Relaxed structures from a DFT study of N on Se's site in free-standing monolayer 2H-WSe2

They can include metastable forms and reference structures, such as a clean host or a free molecule. Learned potentials proposed many of the starting structures, and made any amorphous part.

A slab (NSe71W36, charge +2, net moment 1 μB), relaxed in r2SCAN+rVV10:
108
Lattice="19.7951 0 0 -9.8975 17.143 0 0 0 19" pbc="T T F"
Se 0.001 1.903 7.668
Se 3.311 1.904 7.947
Se 16.487 1.902 7.946
Se -1.654 4.774 7.948
Se 1.658 4.771 7.947
Se -8.238 16.178 7.948
Se 8.241 16.18 7.947
Se 6.613 1.899 7.983
Se 9.898 1.904 7.995
Se 13.186 1.902 7.982
Se 4.951 4.76 7.98
Se 8.25 4.765 7.996
Se 11.549 4.762 7.995
Se 14.843 4.76 7.981
Se -3.298 7.63 7.98
Se 0 7.639 7.96
Se 3.301 7.632 7.982
Se 6.604 7.618 7.996
Se 9.897 7.616 8.002
Se 13.195 7.62 7.996
Se -4.951 10.472 7.993
Se -1.65 10.484 7.988
Se 1.654 10.481 7.987
Se 4.95 10.472 7.994
Se 8.249 10.475 7.995
Se 11.55 10.473 7.996
Se -6.588 13.326 7.98
Se -3.29 13.328 7.988
Se 0 13.331 7.989
Se 3.294 13.33 7.988
Se 6.592 13.323 7.981
Se 9.897 13.327 7.981
Se -4.93 16.176 7.961
Se -1.643 16.189 7.987
Se 1.647 16.187 7.987
Se 4.929 16.176 7.964
W 0.002 0.125 9.542
W -1.536 2.793 9.542
W 1.535 2.79 9.543
W 3.308 -0.001 9.607
W 13.2 -0.001 9.647
W 4.944 2.844 9.632
W 14.856 2.843 9.632
W -3.291 5.715 9.631
W 0.004 5.72 9.607
W 3.291 5.715 9.631
W -1.642 8.571 9.646
W 1.641 8.569 9.647
W -8.242 14.291 9.631
W -4.946 14.287 9.647
W 4.951 14.284 9.647
W 8.242 14.297 9.631
W -3.304 17.136 9.647
W 6.593 17.14 9.608
W 8.247 2.86 9.66
W 11.549 2.856 9.66
W 6.589 5.707 9.658
W 9.901 5.708 9.666
W 13.205 5.711 9.658
W -4.943 8.566 9.659
W 4.951 8.565 9.659
W 8.248 8.575 9.666
W 11.547 8.571 9.666
W -6.597 11.434 9.659
W -3.303 11.426 9.658
W 0.004 11.426 9.656
W 3.302 11.43 9.658
W 6.599 11.43 9.66
W 9.9 11.432 9.658
W -1.646 14.289 9.656
W 1.647 14.284 9.657
W 0.003 17.139 9.658
N -0.003 1.899 10.423
Se 3.225 1.904 11.248
Se 16.574 1.902 11.248
Se -1.612 4.7 11.245
Se 1.615 4.697 11.246
Se -8.281 16.252 11.245
Se 8.284 16.255 11.247
Se 6.586 1.897 11.313
Se 9.898 1.901 11.326
Se 13.213 1.9 11.315
Se 4.924 4.745 11.306
Se 14.87 4.746 11.305
Se 8.241 4.76 11.33
Se 11.557 4.757 11.33
Se -3.282 7.607 11.315
Se -0.001 7.601 11.308
Se 3.286 7.609 11.314
Se 6.596 7.613 11.329
Se 9.897 7.616 11.332
Se 13.203 7.616 11.328
Se -4.949 10.473 11.327
Se -1.648 10.473 11.321
Se 1.652 10.47 11.322
Se 4.948 10.473 11.326
Se 8.249 10.485 11.33
Se 11.55 10.482 11.329
Se -3.299 13.335 11.321
Se 0 13.33 11.325
Se 3.302 13.338 11.322
Se 6.605 13.348 11.315
Se -6.6 13.35 11.316
Se 9.897 13.357 11.304
Se -4.962 16.195 11.307
Se -1.653 16.193 11.323
Se 1.657 16.19 11.323
Se 4.962 16.195 11.305

A slab (NSe71W36, charge +1), relaxed in r2SCAN+rVV10:
108
Lattice="19.7951 0 0 -9.8975 17.143 0 0 0 19" pbc="T T F"
Se 0.001 1.904 7.669
Se 3.314 1.904 7.948
Se 16.484 1.904 7.948
Se -1.655 4.773 7.948
Se 1.656 4.774 7.949
Se -8.24 16.179 7.948
Se 8.241 16.18 7.949
Se 6.612 1.9 7.982
Se 9.898 1.906 7.994
Se 13.186 1.9 7.983
Se 4.952 4.763 7.981
Se 8.25 4.763 7.997
Se 11.546 4.763 7.997
Se 14.843 4.764 7.981
Se -3.301 7.631 7.983
Se 0 7.643 7.962
Se 3.302 7.632 7.982
Se 6.601 7.62 7.997
Se 9.898 7.619 8.002
Se 13.195 7.62 7.997
Se -4.95 10.475 7.994
Se -1.65 10.483 7.988
Se 1.651 10.483 7.988
Se 4.951 10.475 7.994
Se 8.249 10.474 7.997
Se 11.547 10.473 7.997
Se -6.588 13.324 7.983
Se -3.293 13.328 7.988
Se 0.001 13.333 7.99
Se 3.294 13.329 7.988
Se 6.589 13.324 7.982
Se 9.898 13.329 7.982
Se -4.928 16.178 7.962
Se -1.642 16.187 7.988
Se 1.643 16.187 7.988
Se 4.929 16.178 7.962
W 0.001 0.128 9.543
W -1.539 2.793 9.542
W 1.539 2.791 9.543
W 4.947 2.847 9.631
W 14.853 2.848 9.631
W -3.288 5.713 9.631
W 0 5.721 9.606
W 3.289 5.716 9.631
W -1.645 8.571 9.646
W 1.646 8.57 9.646
W -8.241 14.293 9.631
W -4.946 14.289 9.646
W 4.948 14.289 9.646
W 8.242 14.294 9.631
W -6.592 17.139 9.606
W -3.301 17.139 9.646
W 3.302 17.139 9.646
W 6.592 17.139 9.607
W 9.898 0.001 9.658
W 8.246 2.856 9.659
W 11.55 2.856 9.659
W 6.592 5.71 9.657
W 9.898 5.712 9.666
W 13.203 5.71 9.658
W -4.947 8.569 9.659
W 4.948 8.569 9.659
W 8.247 8.572 9.666
W 11.549 8.572 9.666
W -6.599 11.43 9.659
W -3.3 11.428 9.658
W 0 11.429 9.656
W 3.301 11.428 9.658
W 6.6 11.431 9.659
W 9.898 11.436 9.658
W -1.648 14.285 9.656
W 1.649 14.285 9.656
N 0.001 1.904 10.42
Se 3.228 1.903 11.244
Se 16.57 1.903 11.245
Se -1.611 4.699 11.245
Se 1.613 4.7 11.243
Se -8.282 16.253 11.245
Se 8.283 16.254 11.244
Se 6.584 1.898 11.313
Se 9.898 1.904 11.325
Se 13.213 1.899 11.312
Se 4.926 4.748 11.303
Se 14.869 4.749 11.303
Se 8.242 4.759 11.327
Se 11.554 4.758 11.327
Se -3.286 7.608 11.312
Se 0 7.605 11.304
Se 3.287 7.609 11.313
Se 6.593 7.615 11.327
Se 9.898 7.619 11.331
Se 13.203 7.615 11.327
Se -4.948 10.476 11.325
Se -1.648 10.472 11.32
Se 1.649 10.472 11.319
Se 4.949 10.476 11.325
Se 8.249 10.483 11.327
Se 11.547 10.483 11.327
Se -6.6 13.349 11.312
Se -3.301 13.336 11.32
Se 0.001 13.333 11.323
Se 3.302 13.336 11.319
Se 6.601 13.349 11.312
Se 9.898 13.359 11.303
Se -4.961 16.197 11.304
Se -1.653 16.191 11.319
Se 1.654 16.191 11.32
Se 4.961 16.197 11.304

A slab (NSe71W36, net moment 1 μB), relaxed in r2SCAN+rVV10:
108
Lattice="19.7951 0 0 -9.8975 17.143 0 0 0 19" pbc="T T F"
Se 0.001 1.904 7.672
Se 3.306 1.909 7.935
Se 16.49 1.909 7.935
Se -1.656 4.765 7.935
Se 1.657 4.764 7.935
Se -8.249 16.183 7.935
Se 8.249 16.183 7.935
Se 6.604 1.904 7.978
Se 9.898 1.907 7.992
Se 13.192 1.904 7.978
Se 4.955 4.764 7.973
Se 8.25 4.762 7.995
Se 11.546 4.762 7.995
Se 14.841 4.765 7.973
Se -3.301 7.623 7.978
Se 0.001 7.632 7.958
Se 3.302 7.623 7.978
Se 6.601 7.62 7.995
Se 9.898 7.619 8
Se 13.195 7.62 7.995
Se -4.95 10.475 7.992
Se -1.65 10.479 7.986
Se 1.651 10.479 7.986
Se 4.951 10.474 7.992
Se 8.248 10.474 7.995
Se 11.548 10.474 7.995
Se -6.595 13.329 7.978
Se -3.296 13.33 7.986
Se 0.001 13.333 7.988
Se 3.298 13.33 7.986
Se 6.596 13.329 7.978
Se 9.898 13.327 7.973
Se -4.937 16.184 7.958
Se -1.645 16.19 7.986
Se 1.647 16.19 7.986
Se 4.938 16.183 7.958
W 0 0.133 9.532
W -1.533 2.79 9.532
W 1.534 2.79 9.533
W 3.295 0.003 9.598
W 6.591 -0.001 9.641
W 13.205 -0.001 9.641
W 16.501 0.002 9.598
W 4.937 2.855 9.625
W 14.86 2.855 9.625
W -3.29 5.704 9.625
W 0.001 5.708 9.597
W 3.292 5.704 9.625
W -1.645 8.565 9.641
W 1.646 8.564 9.641
W -8.252 14.297 9.625
W -4.952 14.292 9.641
W 4.953 14.292 9.641
W 8.253 14.297 9.625
W 9.898 0.001 9.654
W 8.243 2.855 9.655
W 11.553 2.855 9.655
W 6.593 5.71 9.654
W 9.898 5.712 9.663
W 13.203 5.71 9.654
W -4.944 8.567 9.655
W 4.945 8.567 9.655
W 8.247 8.572 9.663
W 11.549 8.572 9.663
W -6.599 11.434 9.655
W -3.3 11.428 9.653
W 0.001 11.427 9.652
W 3.301 11.427 9.653
W 6.6 11.434 9.655
W 9.898 11.435 9.654
W -1.65 14.286 9.652
W 1.651 14.286 9.652
N 0 1.904 10.462
Se 3.213 1.909 11.243
Se 16.584 1.909 11.243
Se -1.609 4.684 11.243
Se 1.61 4.684 11.243
Se -8.295 16.264 11.243
Se 8.295 16.263 11.243
Se 6.573 1.902 11.306
Se 9.898 1.904 11.319
Se 13.223 1.902 11.306
Se 4.925 4.748 11.3
Se 14.871 4.748 11.3
Se 8.241 4.757 11.322
Se 11.555 4.757 11.322
Se -3.284 7.597 11.306
Se 0 7.589 11.294
Se 3.285 7.597 11.306
Se 6.591 7.614 11.322
Se 9.898 7.619 11.328
Se 13.205 7.614 11.322
Se -4.948 10.476 11.319
Se -1.648 10.467 11.313
Se 1.649 10.467 11.313
Se 4.949 10.476 11.319
Se 8.249 10.485 11.322
Se 11.547 10.485 11.322
Se -3.306 13.339 11.313
Se 0.001 13.333 11.317
Se 3.307 13.338 11.313
Se -6.609 13.356 11.306
Se 6.61 13.356 11.306
Se 9.898 13.36 11.3
Se -4.974 16.205 11.295
Se -1.658 16.194 11.313
Se 1.659 16.193 11.313
Se 4.975 16.205 11.295

A slab (NSe71W36, charge +1), relaxed in HSE06:
108
Lattice="19.7233 0 0 -9.8616 17.0809 0 0 0 19" pbc="T T F"
Se 0 1.898 7.677
Se 16.422 1.895 7.948
Se -1.648 4.758 7.948
Se -8.208 16.121 7.95
Se 8.208 16.121 7.95
Se 3.302 1.894 7.95
Se 6.587 1.893 7.982
Se 9.862 1.9 7.993
Se 13.137 1.894 7.982
Se 4.933 4.746 7.98
Se 8.22 4.746 7.995
Se 11.504 4.746 7.995
Se 14.789 4.746 7.979
Se 1.648 4.759 7.95
Se -3.29 7.604 7.982
Se 0 7.618 7.961
Se 3.29 7.605 7.981
Se 6.576 7.592 7.995
Se 9.862 7.591 8
Se 13.147 7.592 7.995
Se -4.932 10.437 7.993
Se -1.645 10.446 7.987
Se 1.645 10.446 7.987
Se 4.933 10.437 7.993
Se 8.219 10.436 7.995
Se 11.505 10.436 7.996
Se -6.564 13.276 7.982
Se -3.281 13.28 7.987
Se 0 13.285 7.988
Se 3.281 13.28 7.987
Se 6.565 13.276 7.981
Se 9.862 13.282 7.979
Se -4.908 16.119 7.962
Se -1.637 16.129 7.987
Se 1.636 16.129 7.987
Se 4.908 16.119 7.961
W 0.001 0.126 9.542
W -1.536 2.784 9.54
W 1.534 2.783 9.542
W 4.927 2.838 9.628
W 14.799 2.839 9.627
W -3.277 5.692 9.627
W -0.001 5.705 9.604
W 3.277 5.695 9.627
W -1.64 8.542 9.642
W 1.64 8.541 9.642
W -8.213 14.242 9.628
W -4.928 14.237 9.642
W 4.928 14.237 9.642
W 8.213 14.242 9.627
W -6.565 17.075 9.605
W -3.288 17.077 9.642
W 3.288 17.077 9.642
W 6.564 17.075 9.604
W 9.862 0.001 9.653
W 8.216 2.846 9.654
W 11.508 2.846 9.654
W 6.567 5.689 9.653
W 9.862 5.693 9.66
W 13.156 5.69 9.653
W -4.929 8.539 9.654
W 4.929 8.539 9.654
W 8.217 8.541 9.66
W 11.506 8.541 9.661
W -6.575 11.389 9.654
W -3.288 11.386 9.653
W 0 11.389 9.651
W 3.288 11.387 9.653
W 6.575 11.39 9.654
W 9.862 11.395 9.653
W -1.642 14.233 9.652
W 1.642 14.233 9.651
N 0 1.898 10.408
Se 3.221 1.894 11.239
Se 16.504 1.894 11.239
Se -1.607 4.687 11.239
Se 1.607 4.689 11.238
Se -8.248 16.191 11.239
Se 8.248 16.192 11.238
Se 6.561 1.892 11.305
Se 9.862 1.898 11.317
Se 13.164 1.892 11.304
Se 4.908 4.732 11.297
Se 8.212 4.742 11.318
Se 11.512 4.742 11.318
Se 14.815 4.732 11.297
Se -3.275 7.581 11.304
Se 0 7.581 11.298
Se 3.275 7.583 11.305
Se 6.569 7.587 11.318
Se 9.862 7.591 11.323
Se 13.155 7.587 11.318
Se -4.931 10.438 11.317
Se -1.642 10.435 11.312
Se 1.643 10.435 11.312
Se 4.931 10.438 11.317
Se 8.219 10.445 11.318
Se 11.504 10.445 11.318
Se -6.576 13.3 11.305
Se -3.289 13.287 11.312
Se 0 13.285 11.315
Se 3.289 13.288 11.311
Se 6.576 13.3 11.304
Se 9.862 13.311 11.297
Se -4.939 16.137 11.298
Se -1.647 16.132 11.312
Se 1.647 16.132 11.312
Se 4.939 16.137 11.297

A slab (NSe71W36, net moment 1 μB), relaxed in HSE06:
108
Lattice="19.7233 0 0 -9.8616 17.0809 0 0 0 19" pbc="T T F"
Se 0 1.897 7.683
Se 3.293 1.901 7.935
Se 16.431 1.901 7.934
Se -1.649 4.748 7.934
Se 1.65 4.748 7.935
Se -8.218 16.125 7.935
Se 8.219 16.124 7.935
Se 6.579 1.898 7.976
Se 9.862 1.9 7.989
Se 13.145 1.898 7.976
Se 4.936 4.748 7.97
Se 8.22 4.745 7.991
Se 11.504 4.745 7.991
Se 14.788 4.747 7.97
Se -3.289 7.595 7.976
Se 0 7.606 7.956
Se 3.289 7.596 7.975
Se 6.576 7.592 7.991
Se 9.862 7.591 7.996
Se 13.148 7.592 7.992
Se -4.933 10.437 7.989
Se -1.645 10.442 7.983
Se 1.645 10.442 7.983
Se 4.933 10.437 7.989
Se 8.218 10.436 7.992
Se 11.505 10.437 7.992
Se -6.572 13.281 7.976
Se -3.285 13.282 7.983
Se 0 13.285 7.984
Se 3.285 13.282 7.983
Se 6.572 13.281 7.976
Se 9.862 13.279 7.971
Se -4.918 16.124 7.956
Se -1.64 16.131 7.983
Se 1.64 16.131 7.983
Se 4.918 16.124 7.956
W 0.001 0.129 9.531
W -1.533 2.782 9.529
W 1.531 2.782 9.531
W 3.284 0.002 9.594
W 6.567 -0.001 9.635
W 9.861 0.001 9.647
W 13.156 -0.001 9.635
W 16.439 0.002 9.594
W 4.918 2.846 9.62
W 8.213 2.845 9.648
W 11.511 2.845 9.648
W 14.807 2.846 9.62
W -3.279 5.681 9.62
W 0 5.69 9.594
W 3.28 5.683 9.62
W 6.568 5.69 9.647
W 13.155 5.69 9.647
W -4.926 8.537 9.648
W -1.639 8.535 9.635
W 1.64 8.534 9.635
W 4.927 8.537 9.648
W -6.575 11.393 9.649
W -3.288 11.386 9.647
W 0 11.387 9.645
W 3.289 11.387 9.647
W 6.576 11.393 9.648
W 9.862 11.394 9.647
W -8.224 14.246 9.62
W -4.934 14.241 9.635
W -1.644 14.234 9.645
W 1.644 14.234 9.645
W 4.934 14.24 9.635
W 8.224 14.245 9.62
W 9.862 5.692 9.656
W 8.217 8.541 9.656
W 11.507 8.541 9.656
N 0.001 1.898 10.454
Se 3.205 1.901 11.237
Se 16.52 1.9 11.236
Se -1.604 4.671 11.237
Se 1.605 4.672 11.236
Se -8.262 16.202 11.237
Se 8.262 16.202 11.236
Se 6.55 1.896 11.297
Se 9.862 1.897 11.309
Se 13.174 1.896 11.296
Se 4.908 4.732 11.292
Se 8.211 4.741 11.312
Se 11.513 4.74 11.312
Se 14.816 4.731 11.292
Se -3.273 7.57 11.296
Se 0 7.565 11.286
Se 3.273 7.571 11.297
Se 6.567 7.587 11.312
Se 9.862 7.591 11.317
Se 13.156 7.587 11.312
Se -4.93 10.438 11.309
Se -1.642 10.43 11.303
Se 1.643 10.43 11.303
Se 4.931 10.438 11.309
Se 8.218 10.446 11.312
Se 11.505 10.447 11.312
Se -6.585 13.308 11.297
Se -3.294 13.29 11.303
Se 0 13.285 11.307
Se 3.294 13.29 11.303
Se 6.585 13.307 11.297
Se 9.862 13.311 11.292
Se -4.954 16.145 11.286
Se -1.652 16.135 11.303
Se 1.651 16.135 11.303
Se 4.954 16.145 11.286

A slab (NSe71W36, charge -1), relaxed in r2SCAN+rVV10:
108
Lattice="19.7951 0 0 -9.8975 17.143 0 0 0 19" pbc="T T F"
Se 0 1.904 7.671
Se 3.296 1.917 7.936
Se 16.5 1.916 7.936
Se -1.658 4.752 7.936
Se 1.659 4.752 7.936
Se -8.26 16.187 7.936
Se 8.261 16.187 7.935
Se 6.597 1.906 7.98
Se 9.898 1.906 7.996
Se 13.199 1.906 7.98
Se 4.959 4.767 7.972
Se 8.251 4.761 7.998
Se 11.546 4.761 7.998
Se 14.838 4.767 7.973
Se -3.299 7.616 7.98
Se 0 7.621 7.963
Se 3.3 7.616 7.98
Se 6.6 7.621 7.998
Se 9.898 7.619 8.003
Se 13.196 7.62 7.998
Se -4.95 10.475 7.996
Se -1.65 10.475 7.99
Se 1.651 10.475 7.99
Se 4.951 10.475 7.996
Se 8.247 10.474 7.998
Se 11.549 10.474 7.998
Se -6.6 13.334 7.98
Se -3.299 13.332 7.99
Se 0 13.333 7.992
Se 3.3 13.332 7.99
Se 6.601 13.333 7.98
Se 9.898 13.322 7.972
Se -4.947 16.189 7.962
Se -1.649 16.191 7.99
Se 1.65 16.191 7.99
Se 4.947 16.189 7.962
W 0 0.152 9.534
W -1.517 2.78 9.534
W 1.517 2.78 9.534
W 3.283 0.009 9.599
W 6.585 0.001 9.643
W 13.21 0.001 9.643
W 16.512 0.009 9.599
W 4.934 2.864 9.628
W 14.862 2.864 9.628
W 0.001 5.695 9.599
W 3.299 5.697 9.628
W 16.498 5.697 9.628
W -1.644 8.559 9.643
W 1.645 8.559 9.643
W -4.956 14.296 9.643
W 4.957 14.296 9.643
W 8.263 14.295 9.627
W 11.534 14.295 9.627
W 9.898 0 9.656
W 8.24 2.853 9.657
W 11.556 2.853 9.657
W 6.594 5.711 9.656
W 9.898 5.712 9.665
W 13.202 5.711 9.656
W -4.941 8.566 9.657
W 4.942 8.566 9.657
W 8.247 8.572 9.665
W 11.549 8.572 9.665
W -6.598 11.437 9.657
W -3.299 11.428 9.656
W 0 11.426 9.654
W 3.3 11.428 9.656
W 6.599 11.437 9.657
W 9.898 11.433 9.655
W -1.651 14.286 9.654
W 1.652 14.286 9.654
N -0.001 1.904 10.518
Se 3.199 1.918 11.249
Se 16.597 1.917 11.25
Se -1.61 4.668 11.249
Se 1.612 4.668 11.25
Se -8.309 16.271 11.249
Se 8.31 16.27 11.249
Se 6.565 1.905 11.308
Se 9.898 1.904 11.32
Se 13.23 1.905 11.308
Se 4.929 4.749 11.305
Se 14.868 4.749 11.304
Se 8.241 4.756 11.324
Se 11.555 4.756 11.324
Se -3.282 7.59 11.309
Se 0.001 7.576 11.294
Se 3.283 7.59 11.309
Se 6.591 7.615 11.324
Se 9.898 7.619 11.329
Se 13.206 7.614 11.324
Se -4.948 10.476 11.32
Se -1.648 10.463 11.314
Se 1.649 10.463 11.314
Se 4.949 10.476 11.32
Se 8.248 10.485 11.324
Se 11.548 10.485 11.324
Se -3.309 13.341 11.314
Se 0 13.333 11.318
Se 3.31 13.341 11.314
Se -6.615 13.362 11.308
Se 6.616 13.362 11.308
Se 9.898 13.357 11.304
Se -4.985 16.212 11.294
Se -1.661 16.195 11.314
Se 1.662 16.195 11.314
Se 4.986 16.211 11.294

A slab (NSe71W36, charge -1), relaxed in HSE06:
108
Lattice="19.7233 0 0 -9.8616 17.0809 0 0 0 19" pbc="T T F"
Se 0.001 1.898 7.679
Se 3.283 1.91 7.937
Se 16.441 1.91 7.936
Se -1.651 4.735 7.936
Se 1.653 4.735 7.937
Se -8.23 16.13 7.937
Se 8.231 16.13 7.936
Se 6.573 1.9 7.98
Se 9.862 1.9 7.995
Se 13.152 1.9 7.98
Se 8.221 4.745 7.997
Se 11.503 4.744 7.997
Se 4.941 4.75 7.972
Se 14.783 4.75 7.971
Se -3.287 7.588 7.98
Se 0.001 7.594 7.962
Se 3.288 7.588 7.98
Se 6.576 7.594 7.997
Se 9.862 7.591 8.002
Se 13.148 7.593 7.997
Se -4.932 10.437 7.995
Se -1.644 10.438 7.99
Se 1.645 10.438 7.99
Se 4.933 10.437 7.995
Se 8.217 10.436 7.997
Se 11.507 10.436 7.997
Se -6.577 13.286 7.98
Se -3.287 13.284 7.99
Se 0.001 13.285 7.991
Se 3.288 13.284 7.99
Se 6.578 13.286 7.98
Se 9.862 13.274 7.972
Se -4.928 16.131 7.962
Se -1.643 16.133 7.99
Se 1.644 16.133 7.99
Se 4.929 16.131 7.962
W 0.001 0.151 9.533
W -1.513 2.771 9.532
W 1.514 2.771 9.533
W 3.273 0.008 9.596
W 6.562 0.002 9.639
W 13.162 0.002 9.639
W 16.451 0.008 9.596
W 4.916 2.856 9.624
W 14.808 2.856 9.623
W 0.001 5.676 9.596
W 3.288 5.676 9.624
W 16.437 5.675 9.624
W -1.638 8.528 9.639
W 1.639 8.528 9.639
W -4.938 14.244 9.639
W 4.939 14.244 9.639
W 8.234 14.243 9.624
W 11.49 14.243 9.624
W 9.862 0.001 9.652
W 8.211 2.843 9.653
W 11.513 2.843 9.653
W 6.571 5.691 9.651
W 9.862 5.692 9.661
W 13.153 5.691 9.651
W -4.923 8.535 9.653
W 4.925 8.536 9.653
W 8.217 8.541 9.661
W 11.507 8.541 9.661
W -6.575 11.395 9.653
W -3.288 11.386 9.652
W 0.001 11.385 9.65
W 3.289 11.387 9.652
W 6.576 11.395 9.653
W 9.862 11.392 9.651
W -1.645 14.235 9.65
W 1.646 14.235 9.65
N 0 1.898 10.512
Se 3.19 1.911 11.243
Se 16.535 1.911 11.243
Se -1.606 4.653 11.243
Se 1.607 4.653 11.243
Se -8.278 16.21 11.243
Se 8.279 16.21 11.243
Se 6.542 1.899 11.3
Se 9.862 1.897 11.312
Se 13.182 1.899 11.3
Se 4.912 4.733 11.298
Se 8.211 4.74 11.316
Se 11.513 4.74 11.316
Se 14.813 4.733 11.297
Se 0.001 7.55 11.287
Se -3.271 7.562 11.3
Se 3.272 7.562 11.3
Se 6.567 7.588 11.316
Se 9.862 7.591 11.321
Se 13.157 7.587 11.316
Se -4.93 10.438 11.312
Se -1.642 10.425 11.306
Se 1.643 10.425 11.306
Se 4.931 10.438 11.312
Se 8.218 10.447 11.316
Se 11.506 10.447 11.316
Se -6.591 13.313 11.3
Se -3.297 13.292 11.306
Se 0.001 13.285 11.311
Se 3.298 13.293 11.306
Se 6.592 13.313 11.3
Se 9.862 13.307 11.297
Se -1.655 16.137 11.306
Se 1.656 16.137 11.306
Se -4.966 16.152 11.287
Se 4.967 16.153 11.287

A slab (NSe71W36, charge -2, net moment 1 μB), relaxed in r2SCAN+rVV10:
108
Lattice="19.7951 0 0 -9.8975 17.143 0 0 0 19" pbc="T T F"
Se 0 1.904 7.663
Se 3.3 1.919 7.936
Se 16.495 1.916 7.935
Se -1.659 4.754 7.936
Se 1.661 4.752 7.938
Se -8.26 16.186 7.937
Se 8.26 16.185 7.936
Se 6.599 1.906 7.981
Se 9.899 1.907 8.006
Se 13.198 1.906 7.981
Se 4.96 4.768 7.978
Se 8.252 4.763 8.006
Se 11.545 4.762 8.006
Se 14.838 4.766 7.979
Se -3.3 7.618 7.981
Se 0.001 7.622 7.969
Se 3.301 7.617 7.981
Se 6.599 7.621 8.008
Se 9.898 7.619 8.01
Se 13.197 7.621 8.007
Se -4.95 10.474 8.004
Se -1.649 10.476 7.996
Se 1.65 10.476 7.997
Se 4.951 10.474 8.003
Se 8.246 10.473 8.008
Se 11.55 10.474 8.008
Se -6.6 13.334 7.982
Se -3.3 13.332 7.998
Se 0.001 13.332 7.996
Se 3.301 13.332 7.997
Se 6.601 13.333 7.982
Se 9.898 13.322 7.981
Se -4.946 16.189 7.966
Se -1.649 16.191 7.997
Se 1.65 16.19 7.997
Se 4.946 16.187 7.966
W 0 0.155 9.529
W -1.516 2.777 9.526
W 1.513 2.776 9.531
W 3.283 0.01 9.597
W 6.584 0.006 9.645
W 13.211 0.006 9.645
W 16.513 0.009 9.597
W 4.939 2.863 9.628
W 14.858 2.86 9.628
W 0.001 5.692 9.597
W 3.299 5.703 9.629
W 16.499 5.703 9.629
W -1.65 8.558 9.645
W 1.651 8.557 9.646
W -8.255 14.297 9.629
W -4.962 14.296 9.645
W 4.963 14.294 9.646
W 8.256 14.296 9.63
W 8.234 2.853 9.662
W 11.563 2.853 9.662
W 6.594 5.709 9.661
W 9.898 5.717 9.672
W 13.203 5.709 9.66
W -4.936 8.563 9.662
W 4.937 8.564 9.662
W 8.251 8.568 9.672
W 11.546 8.568 9.672
W -6.596 11.443 9.662
W -3.298 11.426 9.66
W 0 11.43 9.659
W 3.301 11.426 9.661
W 6.597 11.443 9.662
W 9.898 11.433 9.661
W -1.647 14.284 9.658
W 1.649 14.284 9.658
W 0.001 17.141 9.66
N -0.003 1.906 10.512
Se 3.199 1.921 11.243
Se 16.597 1.919 11.243
Se -1.611 4.665 11.243
Se 1.612 4.665 11.244
Se -8.311 16.273 11.245
Se 8.311 16.271 11.246
Se 6.564 1.905 11.312
Se 9.899 1.904 11.319
Se 13.232 1.904 11.312
Se 4.927 4.748 11.304
Se 14.871 4.747 11.303
Se 8.242 4.757 11.327
Se 11.556 4.756 11.326
Se -3.281 7.589 11.313
Se 0.001 7.574 11.29
Se 3.283 7.589 11.314
Se 6.589 7.615 11.326
Se 9.899 7.618 11.337
Se 13.208 7.614 11.326
Se -4.947 10.475 11.322
Se -1.646 10.462 11.315
Se 1.648 10.462 11.315
Se 4.948 10.475 11.323
Se 8.246 10.486 11.325
Se 11.55 10.486 11.325
Se -3.311 13.342 11.313
Se 0.001 13.333 11.323
Se 3.312 13.341 11.314
Se -6.615 13.364 11.313
Se 6.616 13.364 11.313
Se 9.898 13.36 11.302
Se -4.987 16.213 11.292
Se -1.663 16.196 11.314
Se 1.663 16.195 11.314
Se 4.988 16.211 11.291
